Relaxed point defects in Cs2In6Ge3Te14 (P-3m1)

Each is one defect in a periodic cell, named by the atoms that it adds and removes. Nearby atoms may have rearranged, and its site needn't be the most stable one. Unless it was free, the lattice is the bulk crystal's, which may come from another functional.

Cs in place of one Te atom (Cs7Ge9In18Te41, charge +3), loosely relaxed in r2SCAN+rVV10:
75
Lattice="0 0 14.7554 12.8748 7.4333 0 0 14.8665 0" pbc="T T T"
Ge 4.326 7.434 0.006
Ge 8.15 15.117 0.062
Te 6.36 13.625 1.546
Te 4.187 2.536 1.576
Te 2.09 6.158 1.623
Te 0.005 9.915 1.624
Te 8.577 9.922 1.635
Te 12.86 9.987 1.636
Te 8.473 17.409 1.556
Te 10.633 20.968 1.636
Te 6.602 6.142 1.669
Te 4.295 10.048 1.659
Te 2.296 13.529 1.653
Te 11.022 13.5 1.889
In 4.333 5.063 2.846
In 10.77 8.612 2.835
In 8.59 12.441 2.813
In 0.017 12.457 2.838
In 2.059 16.022 2.834
In 6.292 16.149 2.834
In 10.668 16.135 2.791
In 2.206 8.645 2.859
In 6.372 8.647 2.854
Cs 0.387 4.694 5.159
Cs 8.547 5.298 5.364
Cs 4.059 12.215 5.369
Te 4.449 4.893 5.622
Te 2.001 8.576 5.634
Te 6.428 8.823 5.629
Te 10.685 8.762 5.615
Te 8.601 12.408 5.613
Te 2.223 16 5.612
Te 6.038 15.96 5.571
Te 10.474 16.495 5.552
Te 12.798 19.716 5.615
Ge 8.431 14.956 5.929
Ge 4.282 7.435 6.136
Ge 12.827 22.263 6.129
Ge 7.896 15.313 8.271
Ge 4.312 7.426 8.576
Ge 12.861 22.268 8.567
Te 6.371 5.929 9.104
Te 2.013 6.31 9.142
Te 12.664 9.949 9.121
Te 4.505 9.968 9.113
Te 6.305 13.568 9.098
Te 2.309 13.79 9.083
Te 8.887 17.441 9.137
Te 10.77 20.814 9.126
Cs 3.866 2.701 9.384
Cs 8.537 9.273 9.388
Cs 0.531 10.242 9.397
Cs 11.016 13.516 9.749
In 6.365 6.189 11.884
In 2.203 6.287 11.929
In 4.403 9.821 11.894
In 12.827 9.811 11.912
In 6.59 13.573 11.92
In 2.129 13.709 11.867
In 10.848 21.02 11.907
In 8.75 17.254 11.969
Te 8.717 11.983 12.616
Te 11.195 16.23 12.703
Te 4.331 12.393 13.043
Te 6.377 16.152 13.007
Te 2.262 1.334 13.068
Te 4.271 4.836 13.095
Te 0.068 4.909 13.135
Te 10.632 8.639 13.122
Te 6.634 8.689 13.07
Te 2.136 8.78 13.122
Te 0.092 12.243 13.072
Te 8.594 19.799 13.076
In 10.506 13.772 13.764
Ge 0.023 14.827 14.749

Cs in place of one Te atom (Cs7Ge9In18Te41, charge -1), loosely relaxed in r2SCAN+rVV10:
75
Lattice="0 0 14.7554 12.8748 7.4333 0 0 14.8665 0" pbc="T T T"
Ge 8.618 14.845 0.089
Te 0.008 2.549 1.564
Te 2.094 6.156 1.56
Te 6.534 6.214 1.609
Te 2.185 13.536 1.618
Te 4.317 17.322 1.612
Te 10.582 6.165 1.733
Te 4.246 10.044 1.695
Te 8.561 9.988 1.69
Te 12.776 17.313 1.693
Te 10.821 13.574 1.816
Te 6.295 13.58 1.892
Te 8.571 17.499 1.858
In 4.335 4.998 2.8
In 2.12 16.047 2.809
In 2.135 8.642 2.862
In 6.37 8.689 2.885
In 10.756 8.702 2.874
In 12.832 19.859 2.882
In 6.455 16.118 3.048
In 8.571 12.471 3.051
In 10.625 16.065 3.059
Cs 0.508 4.69 4.659
Cs 4.318 12.406 5.372
Cs 8.597 19.802 5.365
Te 4.525 4.78 5.575
Te 1.909 8.521 5.628
Te 10.778 9.008 5.644
Te 2.325 16.042 5.586
Te 6.416 8.814 5.652
Te 12.807 19.743 5.65
Te 8.545 12.238 5.805
Te 10.753 16.164 5.815
Te 6.157 16.413 5.769
Ge 4.258 7.373 6.034
Ge 0.01 0.036 6.061
Ge 8.422 14.902 6.469
Cs 11.645 13.033 7.821
Ge 4.328 7.436 8.489
Ge 0.018 14.817 8.514
Ge 8.834 14.706 8.998
Te 6.519 6.149 9.093
Te 10.64 6.195 9.079
Te 4.269 9.985 9.06
Te 2.212 13.54 9.115
Te 0.208 2.461 9.164
Te 2.23 6.046 9.155
Te 6.459 13.558 9.279
Te 8.633 17.337 9.268
Cs 8.337 9.751 9.454
Cs 0.007 10.171 9.485
Cs 4.464 17.238 9.512
In 10.263 13.906 11.49
In 4.246 9.872 11.845
In 2.149 6.229 11.938
In 6.328 6.27 11.87
In 10.743 6.257 11.864
In 12.846 9.899 11.947
In 2.037 13.69 11.892
In 6.44 13.651 12.039
In 8.565 17.331 12.032
Te 12.588 12.555 12.771
Te 6.539 8.809 13.005
Te 12.809 19.676 13.024
Te 2.207 1.315 13.144
Te 4.264 4.858 13.116
Te 8.533 5.053 13.123
Te 1.994 8.766 13.057
Te 10.57 8.757 13.064
Te 4.189 12.374 13.133
Te 8.59 12.343 13.209
Te 10.782 16.139 13.209
Te 6.326 16.169 13.23
Ge 4.3 7.486 14.739
Ge 12.839 22.277 14.749

Cs in place of one Te atom (Cs7Ge9In18Te41, charge -3), relaxed in r2SCAN+rVV10:
75
Lattice="0 0 14.7554 12.8748 7.4333 0 0 14.8665 0" pbc="T T T"
Ge 4.331 7.485 0.048
Ge 0.016 14.817 0.075
Te 4.278 2.5 1.646
Te 2.108 6.249 1.738
Te 6.529 6.177 1.712
Te 8.592 9.941 1.682
Te 12.87 9.901 1.657
Te 4.329 10.029 1.738
Te 2.191 13.536 1.716
Te 6.25 13.56 1.731
Te 12.835 17.364 1.673
Te 8.587 17.487 1.718
Te 10.829 13.566 1.755
Te 10.574 6.14 2.058
In 4.323 5.004 2.944
In 8.524 12.494 2.898
In 2.149 16.039 2.944
In 6.492 16.081 2.866
In 10.645 16.084 2.941
In 6.431 8.676 2.982
In 2.167 8.767 2.983
In 10.732 8.726 3.086
In 0.004 12.391 3.075
Cs 0.438 4.667 4.636
Cs 4.379 12.55 5.399
Cs 8.48 19.753 5.397
Te 6.262 16.267 5.63
Te 4.329 4.751 5.703
Te 6.626 8.596 5.735
Te 2.01 9.205 5.725
Te 8.413 12.39 5.681
Te 2.254 16.151 5.701
Te 10.656 16.192 5.721
Te 10.639 9.206 5.814
Te 0.349 11.945 5.777
Ge 4.199 7.446 5.932
Ge 12.765 7.404 5.869
Ge 8.403 14.943 6.362
Cs 11.535 13.005 7.741
Ge 4.251 7.429 8.428
Ge 12.834 7.427 8.377
Ge 8.617 14.774 8.864
Te 6.415 6.127 9.125
Te 10.596 6.253 9.07
Te 4.187 9.954 9.115
Te 2.14 13.599 9.105
Te 6.175 13.659 9.102
Te 8.479 17.456 9.124
Te 0.152 2.471 9.219
Te 2.123 6.102 9.178
Cs 4.365 17.298 9.436
Cs 8.331 9.818 9.496
Cs 12.759 17.54 9.513
In 10.82 13.746 11.283
In 6.346 6.23 11.901
In 10.778 6.252 11.853
In 4.248 9.82 11.885
In 2.045 13.64 11.874
In 6.485 13.623 11.861
In 8.603 17.29 11.885
In 0.007 2.448 12.001
In 2.155 6.166 11.979
Te 8.686 12.373 12.954
Te 12.824 19.65 13.036
Te 4.3 4.837 13.149
Te 8.575 4.992 13.087
Te 2.017 8.709 13.108
Te 10.599 8.729 13.093
Te 6.531 8.759 13.081
Te 4.25 12.366 13.08
Te 6.348 16.14 13.087
Te 10.785 16.117 13.125
Te 12.855 12.385 13.199
Te 2.198 16.074 13.229
Ge 8.684 14.812 14.612

Cs in place of one Te atom (Cs7Ge9In18Te41, charge +2, atomic moments summing to 0.6 μB), loosely relaxed in r2SCAN+rVV10:
75
Lattice="0 0 14.7554 12.8748 7.4333 0 0 14.8665 0" pbc="T T T"
Ge 8.139 15.114 0.02
Te 4.145 2.558 1.508
Te 6.361 13.608 1.493
Te 8.521 17.4 1.504
Te 2.084 6.17 1.605
Te 12.854 9.981 1.62
Te 10.636 20.974 1.635
Te 6.626 6.121 1.693
Te 8.567 9.922 1.667
Te 4.304 10.035 1.652
Te 2.314 13.517 1.676
Te 12.858 17.357 1.655
Te 11.026 13.467 1.894
In 6.284 16.159 2.71
In 4.323 5.059 2.829
In 2.061 16.027 2.824
In 10.655 16.102 2.828
In 6.37 8.627 2.871
In 10.767 8.609 2.851
In 2.202 8.657 2.855
In 0.022 12.472 2.864
In 8.566 12.454 2.85
Cs 0.243 4.791 5.124
Cs 8.528 5.136 5.376
Cs 4.144 12.321 5.374
Te 6.102 16.181 5.425
Te 4.343 4.888 5.61
Te 2.002 8.63 5.631
Te 6.417 8.8 5.645
Te 10.661 8.778 5.631
Te 8.484 12.451 5.63
Te 2.218 16.091 5.602
Te 10.555 16.289 5.597
Te 12.774 19.774 5.639
Ge 4.254 7.434 6.129
Ge 12.844 7.456 6.124
Ge 8.34 15.008 6.101
Ge 7.434 15.536 8.319
Ge 4.277 7.421 8.572
Ge 12.87 7.441 8.566
Te 6.369 5.964 9.082
Te 1.991 6.268 9.137
Te 4.476 9.956 9.124
Te 12.734 9.996 9.123
Te 6.677 13.189 9.141
Te 2.313 13.806 9.075
Te 10.771 20.872 9.134
Te 9.089 17.364 9.151
Cs 3.952 2.675 9.405
Cs 8.544 9.389 9.444
Cs 0.443 10.211 9.438
Cs 10.82 13.592 9.63
In 6.388 6.187 11.869
In 2.209 6.276 11.922
In 4.418 9.809 11.91
In 12.841 9.81 11.913
In 6.63 13.479 11.911
In 2.144 13.69 11.863
In 8.807 17.259 11.921
In 10.872 21.012 11.913
Te 8.747 11.902 12.703
Te 11.244 16.242 12.724
Te 6.41 16.113 12.932
Te 2.271 1.324 13.062
Te 4.281 4.822 13.07
Te 0.08 4.904 13.103
Te 10.652 8.628 13.145
Te 6.669 8.68 13.076
Te 2.151 8.763 13.148
Te 0.114 12.214 13.076
Te 4.335 12.375 13.069
Te 8.612 19.799 13.077
In 10.501 13.776 13.784
Ge 4.33 7.432 14.748
Ge 0.019 14.818 14.737

Cs in place of one Te atom (Cs7Ge9In18Te41, charge -2, atomic moments summing to 0.6 μB), relaxed in r2SCAN+rVV10:
75
Lattice="0 0 14.7554 12.8748 7.4333 0 0 14.8665 0" pbc="T T T"
Ge 4.305 7.486 0.037
Ge -0.001 14.84 0.071
Te 0.012 2.505 1.631
Te 2.103 6.222 1.707
Te 6.529 6.174 1.679
Te 8.598 9.947 1.68
Te 4.324 10.018 1.715
Te 2.188 13.547 1.685
Te 10.842 13.552 1.742
Te 4.313 17.342 1.659
Te 12.835 17.343 1.659
Te 8.606 17.447 1.745
Te 6.309 13.574 1.779
Te 10.604 6.157 2.009
In 4.331 4.998 2.919
In 8.577 12.466 2.949
In 2.145 16.045 2.926
In 2.171 8.74 2.96
In 6.43 8.666 2.955
In 0.018 12.383 3.046
In 6.493 16.092 2.957
In 10.688 16.05 2.964
In 10.757 8.738 3.061
Cs 0.465 4.685 4.681
Cs 8.542 4.932 5.377
Cs 4.406 12.526 5.401
Te 4.382 4.735 5.676
Te 6.623 8.625 5.706
Te 2.041 9.156 5.698
Te 0.369 11.95 5.746
Te 8.485 12.35 5.739
Te 2.291 16.126 5.68
Te 6.333 16.28 5.732
Te 10.661 9.18 5.789
Te 10.734 16.16 5.75
Ge 12.801 22.247 5.848
Ge 4.229 7.432 5.915
Ge 8.495 14.909 6.391
Cs 11.562 12.994 7.9
Ge 4.289 7.426 8.403
Ge 12.861 22.264 8.351
Ge 8.653 14.816 8.93
Te 2.17 6.09 9.135
Te 6.432 6.1 9.123
Te 10.61 6.252 9.06
Te 4.187 9.948 9.096
Te 2.175 13.595 9.108
Te 0.178 2.438 9.179
Te 6.278 13.634 9.156
Te 8.498 17.462 9.164
Cs 4.376 17.271 9.423
Cs 8.329 9.75 9.464
Cs 12.81 17.6 9.484
In 10.415 13.801 11.405
In 10.753 6.26 11.847
In 2.158 6.21 11.925
In 6.301 6.222 11.898
In 4.233 9.83 11.869
In 12.853 9.847 11.948
In 6.396 13.647 11.924
In 2.006 13.684 11.871
In 8.538 17.348 11.93
Te 12.693 12.471 12.905
Te 8.566 12.327 13.04
Te 12.802 19.671 13.036
Te 4.237 4.822 13.136
Te 8.545 5.026 13.118
Te 1.999 8.721 13.102
Te 10.578 8.74 13.09
Te 6.503 8.75 13.068
Te 4.187 12.37 13.099
Te 10.759 16.124 13.067
Te 2.184 1.261 13.218
Te 6.321 16.158 13.151
Ge 8.613 14.856 14.723

In in place of one Cs atom (Cs5Ge9In19Te42, charge +2), relaxed in r2SCAN+rVV10:
75
Lattice="0 0 14.7554 12.8748 7.4333 0 0 14.8665 0" pbc="T T T"
In 12.869 12.387 1.239
Te 2.369 6.297 1.631
Te 6.588 6.18 1.703
Te 12.862 9.67 1.678
Te 0.006 9.911 1.691
Te 8.574 9.913 1.708
Te 4.323 10.04 1.698
Te 2.245 13.53 1.676
Te 6.297 13.578 1.713
Te 10.526 13.75 1.703
Te 4.303 17.337 1.687
Te 8.523 17.476 1.705
Te 10.639 20.937 1.69
In 4.464 4.93 3
In 10.615 8.519 3.007
In 6.372 8.647 2.969
In 2.206 8.792 3.004
In 0.015 12.449 2.953
In 8.417 12.365 3.04
In 2.247 15.976 3
In 6.483 16.059 2.972
In 10.664 16.278 3.015
Cs 8.569 4.997 5.499
Cs 4.28 12.368 5.564
Te 4.468 4.888 5.74
Te 2.037 8.588 5.728
Te 10.623 8.581 5.747
Te 6.469 8.82 5.721
Te 0.08 12.267 5.71
Te 2.211 16.109 5.732
Te 6.275 16.074 5.728
Te 8.664 12.355 5.766
Te 10.67 16.334 5.755
Ge 4.311 7.437 6.215
Ge 0.008 14.818 6.216
Ge 8.544 14.904 6.234
Ge 4.309 7.439 8.658
Ge 0.01 14.831 8.658
Ge 8.552 14.899 8.676
Te 6.497 6.125 9.136
Te 10.649 6.154 9.139
Te 4.444 9.994 9.129
Te 2.156 13.453 9.14
Te 0.076 2.516 9.168
Te 2.067 6.225 9.192
Te 10.716 13.55 9.189
Te 6.258 13.767 9.157
Te 8.634 17.451 9.161
Cs 4.251 2.575 9.448
Cs 8.677 9.898 9.395
Cs 12.856 17.263 9.425
In 0.031 2.271 11.93
In 6.424 6.235 11.896
In 4.355 9.88 11.885
In 2.099 13.602 11.898
In 6.439 13.694 11.908
In 8.571 17.308 11.92
In 10.777 21.057 11.896
In 2.317 6.306 11.954
In 10.542 13.715 11.954
Te 12.873 12.381 13.024
Te 4.346 4.854 13.142
Te 8.587 4.962 13.149
Te 10.63 8.683 13.134
Te 2.117 8.795 13.145
Te 6.635 8.768 13.089
Te 4.293 12.382 13.146
Te 6.277 16.22 13.114
Te 12.862 19.617 13.092
Te 8.493 12.293 13.161
Te 2.284 16.086 13.151
Te 10.794 16.188 13.177
Ge 4.542 7.589 14.676
Ge 0.009 14.601 14.669
Ge 8.354 14.993 14.694

In in place of one Cs atom (Cs5Ge9In19Te42, charge -2), relaxed in r2SCAN+rVV10:
75
Lattice="0 0 14.7554 12.8748 7.4333 0 0 14.8665 0" pbc="T T T"
Ge 0.023 0.061 0.025
Ge 4.267 7.402 0.065
Ge 8.548 14.921 0.081
Te 4.308 2.49 1.647
Te 0.036 2.555 1.615
Te -0.001 9.924 1.641
Te 6.528 6.166 1.692
Te 8.575 9.948 1.653
Te 4.27 10.001 1.694
Te 2.234 13.592 1.662
Te 8.577 17.417 1.707
Te 2.076 6.127 1.775
Te 10.598 6.161 1.769
Te 10.891 13.556 1.877
Te 6.317 13.594 1.98
In 2.13 1.228 2.913
In 2.157 8.659 2.947
In 6.397 8.669 2.922
In 10.776 8.707 2.897
In 0.003 12.45 2.889
In 4.326 4.982 2.969
In 8.606 12.411 3.041
In 10.711 16.13 2.967
In 6.445 16.168 3.067
In 12.019 13.003 5.066
Cs 8.679 5.157 5.392
Cs 4.179 12.307 5.353
Te 4.704 4.772 5.707
Te 1.972 8.805 5.7
Te 6.462 8.854 5.683
Te 10.822 9.033 5.652
Te 0.03 12.25 5.663
Te 2.375 15.969 5.665
Te 10.951 16.101 5.725
Te 8.971 12.052 5.766
Ge 8.495 14.875 5.805
Te 6.289 16.698 5.766
Ge 4.249 7.417 5.995
Ge 0.028 14.869 6.038
Ge 8.555 14.881 8.321
Ge 0.007 0.012 8.498
Ge 4.26 7.444 8.465
Te 2.063 6.171 9.086
Te 6.453 6.166 9.095
Te 4.265 9.975 9.116
Te 12.859 9.987 9.079
Te 2.217 13.631 9.097
Te 6.359 13.632 9.059
Te 10.758 13.656 9.064
Te 8.524 17.4 9.086
Te 10.681 21.031 9.086
Cs 4.219 2.518 9.252
Cs 8.547 9.939 9.375
Cs 12.858 17.332 9.404
In 12.853 9.842 11.847
In 6.516 13.64 11.826
In 10.607 13.666 11.835
In 8.575 17.257 11.848
In 2.205 6.226 11.852
In 6.339 6.239 11.868
In 4.272 9.822 11.89
In 2.057 13.642 11.873
In 10.794 21.092 11.868
Te 8.563 4.948 13.034
Te 8.564 12.22 13.045
Te 12.839 12.402 13.028
Te 12.853 19.634 13.018
Te 2.213 1.284 13.096
Te 4.271 4.818 13.083
Te 2.02 8.709 13.095
Te 6.528 8.728 13.098
Te 10.612 8.727 13.072
Te 4.294 12.396 13.05
Te 6.383 16.103 13.163
Te 10.767 16.128 13.16

In in place of one Cs atom (Cs5Ge9In19Te42, charge +1, atomic moments summing to 0.6 μB), loosely relaxed in r2SCAN+rVV10:
75
Lattice="0 0 14.7554 12.8748 7.4333 0 0 14.8665 0" pbc="T T T"
In 0.004 4.958 1.105
Te 6.549 6.161 1.705
Te -0.001 9.931 1.66
Te 8.564 9.898 1.666
Te 4.325 10.028 1.717
Te 2.225 13.553 1.689
Te 6.311 13.584 1.732
Te 4.309 17.332 1.657
Te 8.566 17.449 1.695
Te 10.631 20.976 1.73
Te 0.007 2.267 1.754
Te 2.328 6.311 1.766
Te 10.546 13.729 1.764
In 4.453 4.893 3.043
In 6.39 8.639 2.989
In 10.597 8.566 3.044
In 0.003 12.441 2.978
In 2.284 15.991 3.045
In 6.486 16.083 2.976
In 10.704 16.275 3.045
In 2.172 8.855 3.054
In 8.416 12.323 3.051
Cs 8.593 4.984 5.489
Cs 4.33 12.373 5.501
Te 6.565 8.718 5.737
Te 0.09 12.218 5.727
Te 6.322 16.226 5.729
Te 4.387 4.788 5.772
Te 2.047 8.844 5.779
Te 10.615 8.767 5.772
Te 8.639 12.257 5.776
Te 2.271 16.105 5.772
Te 10.789 16.205 5.776
Ge 4.277 7.425 6.121
Ge 8.553 14.868 6.147
Ge 12.862 22.273 6.135
Ge 4.292 7.43 8.586
Ge 0.003 14.853 8.595
Ge 8.569 14.875 8.605
Te 6.5 6.164 9.137
Te 4.373 9.978 9.136
Te 2.164 13.506 9.137
Te 8.58 17.422 9.146
Te 10.67 21.017 9.145
Te 0.025 2.539 9.166
Te 2.069 6.177 9.175
Te 10.755 13.565 9.18
Te 6.313 13.687 9.153
Cs 4.243 2.521 9.439
Cs 8.628 9.923 9.45
Cs 12.873 17.269 9.433
In 0.018 2.23 11.911
In 6.4 6.224 11.896
In 2.343 6.323 11.918
In 4.32 9.862 11.892
In 2.098 13.622 11.894
In 6.461 13.662 11.906
In 10.512 13.729 11.93
In 8.579 17.301 11.903
In 10.767 21.076 11.899
Te 12.871 12.382 12.946
Te 4.327 4.843 13.148
Te 8.579 4.956 13.14
Te 6.593 8.747 13.116
Te 10.603 8.698 13.126
Te 2.076 8.783 13.142
Te 8.513 12.255 13.147
Te 4.287 12.381 13.144
Te 6.298 16.192 13.118
Te 12.859 19.653 13.112
Te 2.282 16.1 13.154
Te 10.802 16.192 13.164
Ge 4.493 7.555 14.72
Ge 0.011 14.631 14.705
Ge 8.385 14.987 14.706

In in place of one Cs atom (Cs5Ge9In19Te42, charge -1, atomic moments summing to 0.6 μB), relaxed in r2SCAN+rVV10:
75
Lattice="0 0 14.7554 12.8748 7.4333 0 0 14.8665 0" pbc="T T T"
Ge 0.027 0.063 0.003
Ge 4.273 7.4 0.025
Ge 8.532 14.931 0.028
Te 0.02 2.568 1.616
Te 4.305 2.491 1.656
Te 2.063 6.126 1.677
Te 6.523 6.158 1.682
Te 10.594 6.161 1.698
Te -0.001 9.924 1.666
Te 8.583 9.936 1.668
Te 4.27 10.02 1.683
Te 2.223 13.574 1.661
Te 8.586 17.447 1.696
Te 6.316 13.588 1.82
Te 10.898 13.543 1.857
In 2.108 1.221 2.88
In 4.289 5.009 2.921
In 2.18 8.629 2.895
In 6.38 8.662 2.889
In 10.787 8.671 2.882
In 8.575 12.442 2.95
In 10.689 16.112 2.926
In 12.845 19.903 2.878
In 6.464 16.123 2.973
In 12.024 12.89 4.98
Cs 8.633 5.169 5.326
Cs 4.17 12.28 5.288
Te 10.764 8.901 5.646
Te 2.318 16.016 5.637
Te 4.482 4.864 5.674
Te 2.01 8.664 5.667
Te 6.468 8.842 5.663
Te 8.765 12.185 5.714
Te 10.955 16.082 5.697
Te 6.344 16.42 5.711
Te 12.777 19.738 5.656
Ge 8.554 14.895 5.995
Ge 0.017 0.017 6.103
Ge 4.287 7.444 6.115
Ge 8.591 14.894 8.469
Ge -0.001 0.021 8.551
Ge 4.28 7.45 8.566
Te 2.075 6.174 9.099
Te 6.485 6.189 9.13
Te 10.672 6.179 9.108
Te 4.29 9.99 9.127
Te 12.837 9.992 9.096
Te 2.205 13.633 9.117
Te 6.385 13.629 9.075
Te 10.792 13.654 9.1
Te 8.569 17.42 9.115
Cs 4.221 2.53 9.301
Cs 8.589 9.919 9.444
Cs 0.013 9.941 9.467
In 6.519 13.641 11.848
In 0.004 2.411 11.864
In 2.209 6.222 11.869
In 6.365 6.244 11.902
In 4.289 9.83 11.901
In 2.078 13.661 11.89
In 10.652 13.677 11.876
In 8.602 17.278 11.878
In 10.802 21.1 11.886
Te -0.001 12.227 13.034
Te 2.249 1.301 13.093
Te 4.287 4.823 13.086
Te 8.584 4.959 13.069
Te 2.035 8.716 13.086
Te 6.55 8.744 13.097
Te 10.63 8.738 13.077
Te 8.586 12.252 13.066
Te 4.302 12.396 13.062
Te 12.864 12.394 13.063
Te 6.388 16.12 13.148
Te 10.811 16.156 13.146

In in place of one Ge atom (Cs6Ge8In19Te42, charge +1), relaxed in r2SCAN+rVV10:
75
Lattice="0 0 14.7554 12.8748 7.4333 0 0 14.8665 0" pbc="T T T"
Ge 4.288 7.446 -0.001
Ge 8.588 14.854 0.001
Te 6.539 6.138 1.65
Te 4.283 2.471 1.675
Te 2.033 6.133 1.653
Te 10.655 6.151 1.678
Te 0.002 9.926 1.672
Te 8.6 9.905 1.67
Te 4.292 10.043 1.662
Te 12.868 9.976 1.679
Te 2.194 13.593 1.677
Te 6.324 13.558 1.656
Te 10.842 13.56 1.658
Te 8.585 17.458 1.65
In 2.119 1.226 2.936
In 4.287 5.034 2.855
In 2.21 8.635 2.858
In 6.375 8.638 2.854
In 10.749 8.647 2.941
In 8.582 12.462 2.857
In 6.503 16.06 2.857
In 10.667 16.065 2.853
In 12.862 19.851 2.941
Cs 8.52 4.919 5.335
Cs 4.353 12.351 5.337
Cs 12.872 12.462 5.338
Te 4.29 4.892 5.63
Te 2.087 8.705 5.634
Te 6.501 8.704 5.628
Te 8.587 12.323 5.633
Te 6.381 16.136 5.633
Te 10.789 16.144 5.628
Te 10.663 8.708 5.694
Te 0.005 12.311 5.695
Te 2.221 16.144 5.688
Ge 0.003 0.001 6.16
Ge 4.291 7.435 6.159
Ge 8.585 14.867 6.161
Ge 0.001 0 8.588
Ge 4.292 7.433 8.602
Ge 8.585 14.865 8.604
Te 0.001 2.556 9.052
Te 2.087 6.155 9.128
Te 6.497 6.163 9.123
Te 10.656 6.156 9.054
Te 4.289 9.979 9.123
Te 2.214 13.59 9.052
Te 6.372 13.597 9.127
Te 10.789 13.592 9.121
Te 8.585 17.41 9.124
Cs 4.355 2.513 9.42
Cs 0.004 9.838 9.42
Cs 8.519 9.951 9.415
In 0.013 2.448 11.805
In 2.125 13.653 11.806
In 10.755 21.073 11.806
In 2.211 6.235 11.902
In 6.373 6.241 11.898
In 4.293 9.837 11.898
In 6.504 13.664 11.901
In 10.662 13.666 11.897
In 8.589 17.263 11.899
Te 2.221 1.282 13.068
Te 4.292 4.842 13.106
Te 8.594 4.962 13.074
Te 2.033 8.74 13.097
Te 6.551 8.743 13.099
Te 10.676 8.706 13.063
Te 0.004 12.322 13.062
Te 8.583 12.256 13.096
Te 4.274 12.398 13.079
Te 12.872 12.373 13.077
Te 6.336 16.163 13.107
Te 10.843 16.166 13.103
In 12.873 7.433 14.747

In in place of one Ge atom (Cs6Ge8In19Te42, charge -1), relaxed in r2SCAN+rVV10:
75
Lattice="0 0 14.7554 12.8748 7.4333 0 0 14.8665 0" pbc="T T T"
Ge 0.002 14.862 0.02
Te 4.327 2.498 1.596
Te 2.041 6.13 1.64
Te 6.531 6.14 1.649
Te 0.004 9.87 1.605
Te 8.546 9.935 1.606
Te 12.868 10.017 1.647
Te 2.236 13.568 1.645
Te 6.326 13.57 1.648
Te 8.584 17.452 1.641
Te 10.627 21 1.642
Te 4.287 10.02 1.663
Te 10.82 13.567 1.662
In 2.125 1.226 2.833
In 4.287 5.014 2.85
In 10.742 8.653 2.838
In 6.486 16.077 2.847
In 12.867 19.845 2.843
In 2.191 8.626 2.855
In 6.384 8.643 2.855
In 8.564 12.452 2.858
In 10.677 16.073 2.853
Cs 8.624 4.98 5.27
Cs 12.865 12.331 5.277
Cs 4.234 12.412 5.288
Te 4.258 4.88 5.623
Te 2.1 8.711 5.629
Te 6.516 8.669 5.629
Te 10.499 8.808 5.57
Te 0.006 12.125 5.574
Te 8.597 12.33 5.633
Te 6.365 16.125 5.62
Te 2.368 16.23 5.565
Te 10.773 16.174 5.628
In 12.863 7.43 5.966
Ge 4.292 7.423 6.117
Ge 8.578 14.876 6.117
Ge 0.001 0.003 8.554
Ge 4.296 7.424 8.561
Ge 8.58 14.879 8.561
Te 2.092 6.143 9.086
Te 6.504 6.167 9.094
Te 4.296 9.972 9.077
Te 6.367 13.61 9.087
Te 10.791 13.615 9.082
Te 8.595 17.421 9.092
Te 10.666 6.162 9.163
Te 12.871 9.982 9.16
Te 2.204 13.592 9.163
Cs 0.011 9.934 9.429
Cs 8.611 9.908 9.43
Cs 4.286 17.339 9.437
In 0.01 2.408 11.917
In 2.204 6.23 11.86
In 6.384 6.224 11.87
In 4.31 9.839 11.853
In 2.095 13.662 11.915
In 6.498 13.656 11.861
In 10.681 13.676 11.859
In 8.589 17.278 11.866
In 10.789 21.09 11.917
Te 2.051 8.737 13.043
Te 8.593 12.269 13.042
Te 4.287 4.833 13.054
Te -0.001 4.982 13.08
Te 6.553 8.73 13.058
Te 10.628 8.731 13.111
Te 0.005 12.264 13.112
Te 4.316 12.368 13.078
Te 2.263 16.167 13.117
Te 6.336 16.161 13.052
Te 10.839 16.174 13.064
Te 8.564 19.807 13.086
Ge 4.293 7.43 14.739
Ge 8.583 14.865 14.74

In in place of one Ge atom (Cs6Ge8In19Te42, charge -3), loosely relaxed in r2SCAN+rVV10:
75
Lattice="0 0 14.7554 12.8748 7.4333 0 0 14.8665 0" pbc="T T T"
Ge 12.869 22.294 0.041
Te 2.108 6.144 1.597
Te 0.017 9.864 1.647
Te 6.385 13.608 1.609
Te 0.015 2.609 1.697
Te 6.574 6.168 1.687
Te 8.547 9.945 1.653
Te 4.314 10.044 1.695
Te 2.268 13.58 1.69
Te 10.863 13.577 1.698
Te 4.357 17.38 1.656
Te 8.624 17.47 1.674
Te 10.66 21.01 1.685
In 2.144 1.238 2.874
In 4.33 5.051 2.893
In 2.236 8.623 2.875
In 6.38 8.651 2.928
In 10.759 8.675 2.878
In 0.03 12.411 2.883
In 8.601 12.484 2.887
In 6.54 16.087 2.893
In 10.684 16.069 2.918
Cs 0.027 4.906 5.391
Cs 8.665 5.008 5.415
Cs 4.282 12.417 5.416
Te 2.369 1.368 5.608
Te 2.092 8.612 5.634
Te 10.519 8.8 5.606
Te 0.036 12.143 5.612
Te 4.335 4.909 5.652
Te 6.472 8.738 5.704
Te 8.559 12.371 5.651
Te 6.417 16.139 5.654
Te 10.792 16.142 5.694
In 0.002 0.002 6.101
Ge 4.306 7.424 6.357
Ge 8.599 14.888 6.366
Ge 12.865 22.292 8.69
Ge 4.347 7.419 8.856
Ge 8.628 14.931 8.867
Te 6.576 5.651 9.024
Te 1.941 6.194 9.038
Te 4.173 10.151 9.001
Te 6.351 13.471 9.023
Te 10.959 13.473 9.005
Te 8.172 17.731 9.03
Te 10.646 6.151 9.215
Te 12.804 9.984 9.212
Te 2.174 13.522 9.216
Cs 8.604 9.905 9.336
Cs 12.83 17.368 9.337
Cs 4.108 17.231 9.377
In 6.414 6.147 11.733
In 4.293 9.882 11.735
In 10.722 13.656 11.744
In 8.53 17.349 11.742
In 2.144 6.216 11.783
In 6.46 13.612 11.767
In 12.867 9.873 11.963
In 2.114 13.636 11.966
In 10.749 21.07 11.962
Te 6.571 8.702 12.825
Te 10.816 16.214 12.86
Te 4.267 4.877 13.022
Te 2.09 8.726 13.031
Te 8.609 12.31 13.002
Te 6.361 16.112 13.026
Te 4.333 12.343 13.131
Te 12.858 12.436 13.142
Te 2.264 16.172 13.112
Te 8.535 4.932 13.155
Te 10.632 8.718 13.162
Te 12.87 19.714 13.163
Ge 4.275 7.41 14.676
Ge 8.561 14.867 14.679
